Relaxed structures from a DFT study of one Ar atom in organosilicate glass (SiCOH) with CH2 as a quarter of its bridges (modelled as Si32C16O48H32)

They can include metastable forms, forms that only their symmetry keeps from distorting, and reference structures, such as a clean host or a free molecule. Many lattices were held, and may come from another functional. Learned potentials proposed many of the starting structures, and made any amorphous part.

A cell of the film with one added Ar (1 Ar, 16 C, 32 H, 48 O and 32 Si atoms), relaxed in r2SCAN+rVV10:
129
Lattice="12.0024 0.1335 0.069 0.1336 11.9619 -0.0575 0.0689 -0.0571 11.9627" pbc="T T T"
H 7.172 0.205 0.147
H 1.119 5.549 0.087
Si 3.181 9.671 0.081
C 4.716 8.66 0.343
H 4.348 7.619 0.389
O 10.397 10.026 0.437
O 5.221 2.806 0.626
C 8.24 11.826 0.551
H 8.761 0.744 0.694
O 6.326 5.052 1.46
Si 10.403 6.522 1.519
O 7.103 7.572 1.453
O 2.351 9.855 1.477
H 9.077 4.492 1.711
Si 5.927 8.692 1.741
Si 5.678 3.635 1.917
O 11.867 6.015 2.023
Si 10.437 9.605 1.992
O 10.219 8.014 2.13
O 6.632 10.119 2.054
C 9.058 5.476 2.196
Si 7.336 6.12 2.171
Si 7.892 11.147 2.225
O 11.874 10.042 2.572
O 6.787 2.772 2.701
Si 1.396 9.409 2.715
O 2.291 5.378 2.796
O 9.22 10.354 2.765
O 4.419 3.872 2.889
O 1.383 7.811 2.951
Si 0.954 6.252 3.106
O 5.15 8.21 3.101
H 9.272 5.312 3.262
O 7.41 0.307 3.394
O 6.852 6.301 3.733
H 4.159 11.835 3.687
Si 3.458 4.807 3.782
Si 7.148 1.816 3.958
O 1.909 10.148 4.046
H 9.19 3.105 4.075
Ar 0.045 1.082 4.246
Si 5.523 7.093 4.225
H 5.25 10.553 4.168
O 4.3 6.059 4.4
H 11.424 5.169 4.544
C 4.498 11.249 4.555
C 0.228 5.734 4.747
C 8.595 2.552 4.814
H 2.235 2.973 4.762
O 5.864 1.69 4.956
H 9.237 1.716 5.131
C 2.677 3.897 5.161
Si 3.029 10.321 5.187
H 11.752 6.718 5.32
O 5.831 7.808 5.647
O 3.432 8.842 5.732
Si 5.138 0.494 5.771
H 3.422 3.591 5.907
Si 1.325 4.866 5.98
H 9.608 5.664 6.007
H 7.875 5.921 6.166
Si 8.467 3.507 6.44
O 2.364 11.144 6.427
C 8.719 5.348 6.569
O 3.973 1.155 6.713
Si 4.675 8.351 6.652
O 6.355 11.765 6.732
O 0.479 3.841 6.943
O 1.939 6.032 6.922
H 11.043 0.318 7.005
H 6.079 3.635 7.144
O 9.767 2.915 7.251
H 9.486 11.899 7.278
Si 2.685 0.436 7.402
O 1.444 1.448 7.427
H 6.745 2.014 7.378
C 6.97 3.083 7.468
O 4.205 7.156 7.612
O 5.159 9.584 7.561
C 10.304 0.228 7.812
Si 6.288 10.681 7.949
O 7.718 9.951 8.034
Si 0.843 2.779 8.114
Si 2.713 6.783 8.107
H 11.311 6.267 8.228
Si 8.924 5.892 8.367
O 8.375 7.428 8.421
H 1.179 10.6 8.435
Si 10.074 1.943 8.515
O 1.891 8.114 8.501
O 10.178 9.394 8.529
O 3.191 11.878 8.829
H 10.903 4.716 8.9
Si 8.657 8.938 8.894
C 10.681 5.787 8.996
Si 10.829 10.848 8.961
O 11.541 2.494 9.051
O 1.974 3.39 9.086
Si 7.377 3.436 9.236
O 7.966 4.964 9.328
C 0.584 10.412 9.334
O 2.894 5.852 9.397
C 5.904 11.436 9.592
H 6.401 0.371 9.733
C 8.727 2.251 9.793
Si 1.178 8.739 9.832
H 8.302 1.286 10.086
H 0.887 11.167 10.069
Si 4.199 11.946 10.104
O 6.021 3.329 10.15
Si 2.32 4.555 10.171
H 6.292 10.742 10.347
O 10.002 11.375 10.283
O 12.05 7.834 10.419
O 4.118 1.522 10.636
Si 11.474 6.318 10.599
H 9.2 2.647 10.704
C 8.36 9.108 10.717
H 7.287 9.086 10.924
O 2.296 8.811 11.014
Si 4.761 2.929 11.074
O 3.573 4.025 11.063
C 0.826 5.02 11.127
H 8.763 8.204 11.194
O 3.626 11.046 11.341
H 5.335 8.637 11.354
H 0.329 4.095 11.459
Si 9.255 10.557 11.467
O 10.413 6.414 11.86

A cell of the film with one added Ar (1 Ar, 16 C, 32 H, 48 O and 32 Si atoms), relaxed in r2SCAN+rVV10:
129
Lattice="12.0024 0.1335 0.069 0.1336 11.9619 -0.0575 0.0689 -0.0571 11.9627" pbc="T T T"
H 7.177 0.161 0.13
H 1.106 5.426 0.087
Si 3.207 9.609 0.077
C 4.739 8.595 0.342
H 4.367 7.556 0.397
O 10.434 10.016 0.407
C 8.246 11.787 0.534
O 5.25 2.757 0.618
H 8.764 0.707 0.68
O 6.36 4.997 1.463
Si 10.425 6.473 1.495
O 7.128 7.517 1.455
O 2.376 9.789 1.472
Si 5.95 8.635 1.739
H 9.115 4.441 1.756
Si 5.703 3.582 1.913
O 11.894 5.983 2.005
Si 10.465 9.569 1.955
O 6.653 10.066 2.044
O 10.236 7.979 2.065
C 9.091 5.439 2.211
Si 7.365 6.068 2.176
Si 7.909 11.099 2.208
O 11.898 9.988 2.555
O 6.804 2.712 2.7
Si 1.418 9.358 2.712
O 9.246 10.314 2.727
O 2.312 5.331 2.786
O 4.439 3.821 2.876
O 1.405 7.763 2.97
Si 0.974 6.202 3.1
O 5.175 8.157 3.101
H 9.317 5.314 3.279
O 7.433 0.249 3.389
O 6.875 6.247 3.736
H 4.185 11.787 3.684
Si 3.478 4.753 3.771
Si 7.173 1.757 3.955
O 1.928 10.111 4.038
H 9.178 3.095 4.056
Si 5.544 7.037 4.225
H 5.272 10.5 4.16
O 4.321 6.003 4.393
H 11.453 5.084 4.518
C 4.522 11.196 4.55
H 2.246 2.918 4.741
C 0.243 5.661 4.731
C 8.623 2.506 4.798
O 5.893 1.63 4.958
H 9.3 1.687 5.085
C 2.693 3.838 5.146
Si 3.051 10.269 5.178
H 11.746 6.635 5.302
Ar 9.367 8.528 5.349
O 5.85 7.748 5.65
O 3.453 8.787 5.718
Si 5.167 0.433 5.77
H 3.437 3.522 5.888
Si 1.342 4.806 5.97
H 9.63 5.594 6.009
H 7.897 5.856 6.157
Si 8.49 3.442 6.435
O 2.393 11.081 6.429
C 8.738 5.283 6.568
Si 4.689 8.295 6.647
O 4.004 1.091 6.718
O 6.384 11.698 6.726
O 0.502 3.781 6.936
O 1.954 5.976 6.908
H 11.069 0.248 6.984
H 6.102 3.561 7.139
O 9.793 2.851 7.241
H 9.51 11.838 7.261
Si 2.711 0.375 7.401
O 1.468 1.386 7.409
H 6.775 1.944 7.376
C 6.996 3.013 7.463
O 4.212 7.105 7.608
O 5.173 9.528 7.557
C 10.331 0.161 7.792
Si 6.307 10.619 7.947
O 7.733 9.884 8.041
Si 0.87 2.715 8.103
Si 2.72 6.727 8.098
H 11.305 6.3 8.211
Si 8.944 5.83 8.363
O 8.382 7.361 8.437
Si 10.102 1.876 8.502
O 1.89 8.053 8.494
O 10.194 9.324 8.538
H 1.199 10.547 8.455
H 10.973 4.7 8.807
O 3.205 11.824 8.833
Si 8.671 8.872 8.905
O 11.568 2.429 9.04
C 10.711 5.754 8.964
Si 10.842 10.784 8.951
O 2.008 3.322 9.069
Si 7.406 3.367 9.23
O 8.001 4.892 9.327
C 0.593 10.349 9.345
O 2.901 5.793 9.387
C 5.923 11.381 9.585
H 6.416 0.319 9.719
C 8.752 2.177 9.779
Si 1.193 8.675 9.836
H 8.322 1.21 10.056
O 6.048 3.263 10.141
H 0.885 11.099 10.09
Si 4.219 11.888 10.104
Si 2.342 4.488 10.157
H 6.316 10.693 10.344
O 9.994 11.331 10.252
O 12.081 7.762 10.44
O 4.141 1.463 10.64
Si 11.496 6.245 10.584
H 9.223 2.558 10.698
C 8.378 9.056 10.727
H 7.306 9.032 10.937
O 3.6 3.97 11.049
O 2.326 8.752 11.003
Si 4.787 2.871 11.067
C 0.834 4.927 11.104
H 8.786 8.157 11.212
O 3.653 10.986 11.342
H 0.329 3.992 11.393
H 5.358 8.561 11.352
Si 9.268 10.52 11.452
O 10.427 6.324 11.839

A cell of the film (16 C, 32 H, 48 O and 32 Si atoms), relaxed in r2SCAN+rVV10:
128
Lattice="12.0024 0.1335 0.069 0.1336 11.9619 -0.0575 0.0689 -0.0571 11.9627" pbc="T T T"
H 1.135 5.5 0.109
Si 3.206 9.634 0.068
H 7.173 0.158 0.159
H 4.368 7.584 0.392
C 4.739 8.625 0.351
O 10.409 9.996 0.447
O 5.257 2.764 0.607
C 8.244 11.784 0.56
H 8.76 0.706 0.702
O 2.347 9.808 1.446
O 6.343 5.014 1.46
Si 10.415 6.49 1.53
O 7.118 7.533 1.466
H 9.097 4.458 1.726
Si 5.941 8.651 1.756
Si 5.694 3.593 1.905
O 11.88 5.988 2.036
Si 10.451 9.573 2.001
O 10.228 7.983 2.136
O 6.646 10.076 2.08
C 9.073 5.442 2.21
Si 7.35 6.079 2.179
Si 7.904 11.108 2.239
O 11.889 10.005 2.582
O 6.798 2.732 2.698
Si 1.416 9.378 2.708
O 2.303 5.345 2.788
O 9.235 10.32 2.777
O 4.422 3.825 2.86
O 1.407 7.782 2.961
Si 0.973 6.224 3.113
O 5.157 8.159 3.109
H 9.288 5.283 3.276
O 7.429 0.273 3.405
O 6.861 6.252 3.74
H 4.231 11.779 3.683
Si 3.466 4.754 3.765
Si 7.169 1.786 3.96
H 9.169 3.129 4.047
O 1.954 10.132 4.021
Si 5.529 7.037 4.231
H 5.301 10.5 4.211
O 4.312 5.995 4.4
H 11.439 5.159 4.562
C 4.545 11.206 4.57
H 2.207 2.926 4.715
C 8.621 2.542 4.795
C 0.257 5.709 4.758
O 5.887 1.665 4.961
H 9.302 1.725 5.079
C 2.675 3.831 5.131
Si 3.058 10.292 5.181
H 11.8 6.699 5.34
O 5.832 7.75 5.655
O 3.443 8.809 5.731
Si 5.172 0.465 5.781
H 3.417 3.492 5.865
Si 1.354 4.819 5.976
H 9.657 5.631 6.015
H 7.923 5.897 6.163
Si 8.497 3.48 6.434
O 2.384 11.118 6.415
C 8.762 5.319 6.571
O 4.001 1.119 6.72
Si 4.687 8.325 6.654
O 6.399 11.755 6.744
O 0.503 3.807 6.947
O 2.009 5.967 6.912
H 11.067 0.276 7.013
H 6.108 3.625 7.134
O 9.789 2.871 7.244
H 9.509 11.86 7.286
Si 2.709 0.399 7.402
O 1.473 1.416 7.438
H 6.764 1.999 7.367
C 6.996 3.066 7.457
O 5.187 9.575 7.531
O 4.217 7.162 7.651
C 10.327 0.189 7.819
Si 6.32 10.656 7.948
O 7.745 9.916 8.036
Si 0.865 2.747 8.121
Si 2.725 6.749 8.113
H 11.341 6.268 8.243
Si 8.958 5.862 8.37
O 8.399 7.394 8.422
Si 10.094 1.906 8.514
O 1.851 8.056 8.481
O 10.203 9.356 8.543
H 1.201 10.577 8.459
O 3.217 11.827 8.824
H 10.949 4.702 8.894
Si 8.68 8.902 8.9
C 10.716 5.77 9.003
Si 10.847 10.813 8.974
O 11.559 2.462 9.052
O 1.99 3.365 9.093
Si 7.4 3.408 9.227
O 8.003 4.93 9.329
O 2.903 5.83 9.412
C 0.601 10.378 9.352
C 5.93 11.395 9.595
H 6.433 0.324 9.752
C 8.742 2.214 9.786
Si 1.192 8.699 9.833
H 8.312 1.247 10.07
O 6.039 3.306 10.133
H 0.901 11.123 10.099
Si 4.223 11.909 10.1
Si 2.338 4.526 10.181
H 6.306 10.69 10.345
O 10.01 11.34 10.291
O 12.075 7.806 10.464
O 4.14 1.491 10.616
Si 11.496 6.287 10.618
H 9.21 2.602 10.702
C 8.378 9.069 10.723
H 7.305 9.04 10.929
O 2.354 8.772 10.972
Si 4.785 2.896 11.06
O 3.596 3.992 11.066
C 0.844 4.982 11.143
H 8.784 8.165 11.199
O 3.652 11.017 11.343
H 5.366 8.6 11.367
H 0.344 4.054 11.462
Si 9.266 10.52 11.476
O 10.425 6.373 11.871
